Relaxed point defects in ScSb (Fm-3m)

Each is one defect in a periodic cell, named by the atoms that it adds and removes. Nearby atoms may have rearranged, and its site needn't be the most stable one. Unless it was free, the lattice is the bulk crystal's, which may come from another functional.

One interstitial H atom (HSb16Sc16), relaxed in r2SCAN+rVV10 with the lattice free:
33
Lattice="5.8632 -5.8412 -5.8412 5.8628 5.841 5.841 5.863 -5.8882 5.888" pbc="T T T"
Sc 8.784 -5.89 -2.886
Sc 8.784 -8.761 -0.001
Sc 11.716 -5.86 0.022
Sb 8.785 -5.845 0.016
Sb 5.849 -2.925 -0.003
Sc 8.785 -2.916 -0.012
Sc 8.785 -5.857 2.928
Sb 14.648 -2.964 2.937
Sc 5.853 -2.95 2.932
Sb 8.785 -2.944 2.917
Sc 11.716 -2.95 2.932
Sb 5.853 -0.017 2.93
Sb 11.716 -0.017 2.93
Sc 11.744 -8.819 2.95
Sb 11.712 -5.884 2.956
Sc 14.648 -5.894 2.966
Sc 8.784 -0.041 2.961
H 8.784 -7.344 4.425
Sc 8.784 -2.927 5.833
Sb 5.857 2.916 5.838
Sb 8.785 -5.858 5.911
Sc 11.744 -5.878 5.892
Sb 14.648 -5.865 5.905
Sc 17.551 -5.878 5.892
Sb 5.853 -2.951 5.865
Sb 11.716 -2.951 5.864
Sb 8.784 -0.024 5.877
Sc 11.716 -0.019 5.863
Sc 8.784 2.888 5.866
Sb 8.784 -2.993 8.777
Sc 11.689 -2.979 8.791
Sb 14.647 -2.998 8.772
Sb 11.72 -0.043 8.797
